Relaxed structures from a DFT study of the aqueous equilibrium [MoO2Cl(OH)(H2O)2] ⇌ [MoO3Cl]⁻ + 2 H2O + H⁺

They can include metastable forms and fragments. Learned potentials proposed many of the starting structures.

A dissolved species (1 Cl, 5 H, 1 Mo and 5 O atoms, singlet), relaxed in B3LYP-D4 in a continuum of water:
12
pbc="F F F"
Mo 0.907 -0.027 -0.625
Cl -0.753 -0.599 -2.279
O -0.561 -1.263 0.775
O 1.753 1.104 -1.563
O 1.387 0.62 1.107
O 1.788 -1.473 -0.762
O -0.813 1.5 -0.187
H -0.803 -2.152 0.469
H -1.398 -0.828 1.007
H 1.128 0.057 1.857
H -0.937 1.719 0.752
H -1.7 1.341 -0.55

A dissolved species (1 Cl, 3 H, 1 Mo and 4 O atoms, singlet), relaxed in B3LYP-D4 in a continuum of water:
9
pbc="F F F"
Mo -0.351 -0.932 0.266
Cl -0.165 -0.283 2.492
O -1.856 -0.542 -0.4
O -0.392 -2.607 0.502
O 1.079 -0.833 -0.954
O -0.066 1.516 0.083
H 1.173 -0.03 -1.498
H 0.804 1.871 0.329
H -0.225 1.839 -0.82

A dissolved species (1 Cl, 1 H, 1 Mo and 3 O atoms, singlet), relaxed in B3LYP-D4 in a continuum of water:
6
pbc="F F F"
Mo 0.113 0.011 -0.384
Cl -0.927 1.95 -1.017
O -0.639 -0.676 1.169
O -0.063 -1.13 -1.619
O 1.76 0.328 -0.193
H -0.245 -0.484 2.043

A dissolved species with 12 outer waters (1 Cl, 29 H, 1 Mo and 17 O atoms, singlet), relaxed in B3LYP-D4 in a continuum of water:
48
pbc="F F F"
Mo 1.744 0.27 -0.592
Cl 1.438 -0.067 -2.952
O -0.073 -1.143 -0.626
O 2.679 1.685 -0.723
O 1.153 0.443 1.234
O 2.887 -0.975 -0.414
O -0.101 1.672 -0.968
H -0.697 -1.077 -1.409
H -0.65 -1.006 0.168
H 0.205 0.266 1.473
H -0.219 2.436 -0.333
H -0.965 1.235 -1.031
O 1.769 -1.969 2.651
H 0.902 -2.089 3.095
H 1.69 -1.098 2.208
O -2.126 1.39 -4.017
H -3.001 1.782 -3.88
H -1.484 2.113 -3.806
O -1.057 -4.629 1.866
H -0.335 -4.296 1.275
H -1.852 -4.643 1.311
O -0.33 3.79 0.626
H 0.392 3.606 1.286
H -1.153 3.809 1.139
O -0.489 5.404 -1.671
H -0.415 4.916 -0.821
H -1.361 5.826 -1.64
O -0.89 -2.443 3.468
H -1.318 -2.541 4.332
H -1.051 -3.288 2.973
O 1.677 2.954 2.229
H 1.554 2.014 1.952
H 1.498 2.962 3.182
O -1.876 -0.933 -2.563
H -1.938 -0.074 -3.054
H -2.75 -1.058 -2.164
O 3.173 -4.462 -1.003
H 2.405 -4.147 -0.469
H 3.077 -5.425 -1.026
O 1.03 -3.512 0.473
H 0.631 -2.8 -0.07
H 1.394 -3.018 1.25
O -0.136 3.173 -3.334
H -0.341 4.023 -2.882
H 0.06 2.577 -2.581
O -1.313 -0.48 1.68
H -2.157 -0.011 1.754
H -1.282 -1.16 2.402

A dissolved species with 12 outer waters (1 Cl, 29 H, 1 Mo and 17 O atoms, singlet), relaxed in B3LYP-D4 in a continuum of water:
48
pbc="F F F"
Mo 0.383 -0.004 -1.991
Cl -1.903 0.706 -2.556
O -0.728 -1.417 -0.631
O 1.109 1.318 -2.798
O 1.847 -0.47 -0.896
O 0.365 -1.267 -3.151
O -0.148 1.263 -0.254
H -1.075 -2.3 -0.914
H -1.183 -1.152 0.204
H 1.812 -1.208 -0.195
H 0.467 1.347 0.525
H -1.066 1.471 0.055
O -1.892 4.273 1.73
H -1.937 4.397 2.69
H -0.922 4.291 1.509
O -0.846 -3.612 -3.982
H -1.581 -3.395 -4.575
H -0.403 -2.753 -3.8
O 0.673 -4.583 0.229
H -0.129 -4.41 -0.317
H 0.365 -5.137 0.962
O 0.555 -0.775 2.889
H -0.383 -0.743 2.575
H 0.517 -1.004 3.829
O 3.67 1.208 0.216
H 4.428 0.674 0.495
H 3.089 0.587 -0.289
O -1.903 -0.66 1.711
H -2.25 0.245 1.518
H -2.652 -1.177 2.042
O -2.552 1.833 0.831
H -3.283 1.932 0.203
H -2.385 2.739 1.214
O -1.486 -3.892 -1.37
H -1.353 -3.896 -2.354
H -2.397 -4.182 -1.212
O 1.495 1.592 1.847
H 2.37 1.426 1.422
H 1.257 0.775 2.344
O 1.127 3.977 -1.682
H 0.416 4.436 -2.156
H 1.108 3.064 -2.034
O 0.745 4.202 1.087
H 1.01 3.33 1.447
H 0.856 4.109 0.112
O 1.929 -2.251 0.988
H 1.43 -1.828 1.723
H 1.438 -3.078 0.76

A dissolved species (1 Cl, 1 Mo and 3 O atoms, charge -1, singlet), relaxed in B3LYP-D4 in a continuum of water:
5
pbc="F F F"
Mo 0.079 -0.084 -0.042
Cl -1.425 1.5 0.768
O -0.534 -0.754 -1.513
O 0.278 -1.338 1.13
O 1.602 0.676 -0.343

A dissolved species (1 Cl, 2 H, 1 Mo and 4 O atoms, charge -1, singlet), relaxed in B3LYP-D4 in a continuum of water:
8
pbc="F F F"
Mo 0.339 -0.366 0.287
Cl -1.03 1.785 -0.504
O 0.97 0.457 1.64
O 0.981 -1.947 0.344
O 1.291 0.144 -1.302
O -1.472 -0.908 0.626
H 1.041 1.018 -1.647
H -2.119 -0.184 0.556

A dissolved species (1 Cl, 4 H, 1 Mo and 5 O atoms, charge -1, singlet), relaxed in B3LYP-D4 in a continuum of water:
11
pbc="F F F"
Mo -0.334 -0.36 1.053
Cl -1.933 1.2 -0.208
O -1.558 -1.554 1.337
O -0.331 0.626 2.478
O 1.172 -1.234 1.101
O -0.272 -1.093 -1.232
O 1.067 1.28 0.01
H 0.626 -1.115 -1.603
H -0.784 -0.515 -1.822
H 0.576 1.873 -0.583
H 1.773 0.892 -0.532

A dissolved species (1 Cl, 4 H, 1 Mo and 5 O atoms, charge -1, singlet), relaxed in B3LYP-D4 in a continuum of water:
11
pbc="F F F"
Mo -0.821 -0.331 -0.333
Cl 1.15 1.003 -1.551
O -1.735 -1.085 0.9
O 0.727 0.218 1.554
O -1.716 -0.559 -1.772
O 0.522 -1.719 -0.511
O -1.279 1.501 0.1
H 1.3 -1.476 -1.039
H 1.399 0.839 1.226
H -0.779 2.181 -0.381
H 1.232 -0.572 1.808

A dissolved species (1 Cl, 2 H, 1 Mo and 4 O atoms, charge -1, singlet), relaxed in B3LYP-D4 in a continuum of water:
8
pbc="F F F"
Mo 0.501 -0.648 0.644
Cl -1.729 -0.443 1.413
O -0.773 0.771 -1.207
O 1.442 0.807 0.651
O 0.762 -1.562 -0.804
O 1.132 -1.619 1.927
H -1.236 1.538 -0.834
H -0.1 1.156 -1.791

A dissolved species with 12 outer waters (1 Cl, 24 H, 1 Mo and 15 O atoms, charge -1, singlet), relaxed in B3LYP-D4 in a continuum of water:
41
pbc="F F F"
Mo -1.246 -0.583 1.024
Cl -1.929 1.659 0.479
O -1.89 -1.272 -0.442
O -2.09 -1.383 2.311
O 0.414 -1.029 0.992
O -0.356 0.741 2.897
H -1 1.252 3.41
H 0.316 1.397 2.553
O -2.033 -1.214 5.087
H -2.045 -1.284 4.107
H -2.938 -1.431 5.356
O 0.266 -2.244 -2.042
H -0.149 -2.296 -2.934
H -0.473 -1.965 -1.462
O -1.19 -2.26 -4.421
H -1.888 -1.719 -3.968
H -0.816 -1.672 -5.095
O 1.425 -1.012 4.261
H 2.135 -1.09 3.585
H 0.759 -0.429 3.843
O -2.217 1.716 -3.812
H -1.426 1.918 -3.259
H -2.852 2.418 -3.605
O -2.995 -0.8 -2.977
H -2.757 0.125 -3.226
H -2.638 -0.926 -2.072
O 3.055 0.666 0.357
H 3.892 1.073 0.085
H 2.612 0.377 -0.49
O 1.852 0.014 -1.959
H 1.31 -0.813 -1.983
H 1.201 0.741 -2.068
O 1.526 2.341 1.887
H 2.072 1.765 1.294
H 1.132 3.004 1.299
O 3.445 -1.252 2.317
H 3.321 -0.584 1.601
H 4.326 -1.072 2.676
O -0.031 2.091 -2.145
H -0.487 2.062 -1.283
H 0.387 2.967 -2.178

A dissolved species with 12 outer waters (1 Cl, 24 H, 1 Mo and 15 O atoms, charge -1, singlet), relaxed in B3LYP-D4 in a continuum of water:
41
pbc="F F F"
Mo -0.295 1.011 1.308
Cl -0.213 2.132 3.327
O -1.848 1.229 0.583
O -0.029 -0.677 1.579
O 0.926 1.625 0.244
O -0.824 -0.802 -2.932
H -0.042 -1.356 -2.691
H -1.489 -0.944 -2.219
O 2.879 0.327 -2.85
H 3.248 0.545 -1.966
H 2.046 0.846 -2.879
O -3.526 1.088 4.861
H -2.576 1.241 4.973
H -3.607 0.688 3.961
O -2.173 -2.296 2.4
H -1.369 -1.802 2.127
H -1.978 -2.609 3.296
O -1.663 3.488 -2.797
H -1.552 3.914 -3.659
H -0.926 2.832 -2.745
O 1.546 -2.097 -2.36
H 1.605 -2.249 -1.385
H 2.088 -1.291 -2.526
O -3.813 -0.051 2.368
H -3.298 0.493 1.743
H -3.3 -0.893 2.411
O 1.701 -2.532 0.364
H 1.081 -1.91 0.795
H 2.595 -2.202 0.62
O 3.569 0.936 -0.192
H 4.13 1.707 -0.02
H 2.654 1.217 0.039
O 4.186 -1.474 0.962
H 4.324 -1.357 1.915
H 4.02 -0.564 0.613
O -2.703 -1.05 -0.899
H -2.517 -0.247 -0.372
H -3.615 -0.94 -1.207
O 0.355 1.612 -2.541
H -0.127 0.751 -2.67
H 0.529 1.659 -1.579

A dissolved species with 12 outer waters (1 Cl, 28 H, 1 Mo and 17 O atoms, charge -1, singlet), relaxed in B3LYP-D4 in a continuum of water:
47
pbc="F F F"
Mo -1.092 0.488 -0.902
Cl 1.455 1.719 -1.622
O -2.442 -0.246 -0.172
O 0.061 0.161 1.108
O -1.592 0.9 -2.49
O -0.026 -1.04 -1.297
O -1.299 2.257 -0.091
H 0.682 -1.06 -2.007
H -0.233 0.781 1.809
H -0.848 3.058 -0.459
H 1.047 0.2 1.093
O 3.155 -2.397 0.706
H 3.109 -1.416 0.802
H 3.776 -2.702 1.384
O 3.683 -2.818 -1.955
H 3.57 -2.697 -0.981
H 4.613 -2.607 -2.13
O -1.344 2.032 2.592
H -1.396 2.31 1.643
H -0.914 2.756 3.071
O -4 2.957 -0.012
H -3.046 2.719 -0.047
H -4.014 3.85 0.362
O -1.613 -2.843 2.304
H -1.741 -1.932 2.649
H -0.82 -2.828 1.717
O -2.351 -0.414 3.493
H -2.163 -0.47 4.442
H -2.007 0.464 3.22
O 2.778 0.313 0.832
H 3.27 0.894 1.432
H 2.651 0.826 0.004
O 0.43 -3.077 0.468
H 1.375 -2.927 0.684
H 0.229 -2.361 -0.18
O -3.725 -3.397 0.64
H -2.969 -3.211 1.254
H -4.036 -4.277 0.895
O -0.021 4.437 -1.143
H 0.718 3.848 -1.4
H 0.347 5.012 -0.454
O 1.907 -1.098 -3.116
H 2.206 -0.188 -2.937
H 2.599 -1.687 -2.72
O -0.019 2.002 -4.561
H -0.693 1.618 -3.964
H 0.746 2.091 -3.966

A dissolved species with 12 outer waters (1 Cl, 28 H, 1 Mo and 17 O atoms, charge -1, singlet), relaxed in B3LYP-D4 in a continuum of water:
47
pbc="F F F"
Mo -0.87 -0.498 -0.738
Cl 1.134 0.71 -2.545
O -1.767 -1.31 0.492
O 0.964 -0.488 0.677
O -1.978 -0.248 -2.027
O 0.07 -2.001 -1.437
O -0.83 1.272 -0.061
H 0.356 -2.049 -2.385
H 1.566 0.308 0.691
H -0.934 2.108 -0.595
H 1.512 -1.314 0.725
O -1.077 3.593 -1.394
H -0.115 3.779 -1.378
H -1.249 3.233 -2.294
O 0.698 -2.022 -4.105
H 1.067 -1.125 -3.991
H -0.231 -1.856 -4.396
O 1.731 3.429 -1.156
H 1.656 2.624 -1.719
H 2.407 3.979 -1.581
O -1.438 2.103 -3.758
H -2.05 1.456 -3.366
H -0.564 1.693 -3.572
O -0.142 -2.532 4.356
H -0.038 -1.599 4.041
H 0.719 -2.77 4.73
O 2.091 -2.926 0.941
H 2.675 -3.004 1.711
H 1.207 -3.25 1.255
O 2.484 1.7 0.962
H 2.104 2.028 1.812
H 2.267 2.388 0.297
O 1.25 2.394 3.344
H 1.833 2.418 4.118
H 0.754 1.541 3.418
O -1.969 -1.437 -4.565
H -2.094 -0.741 -5.228
H -2.063 -0.979 -3.703
O -0.446 -3.536 1.784
H -0.94 -2.814 1.346
H -0.372 -3.245 2.724
O -0.045 -0.02 3.25
H -1.019 0.096 3.14
H 0.275 -0.239 2.344
O -2.756 0.091 2.688
H -2.567 -0.443 1.886
H -3.267 -0.497 3.264
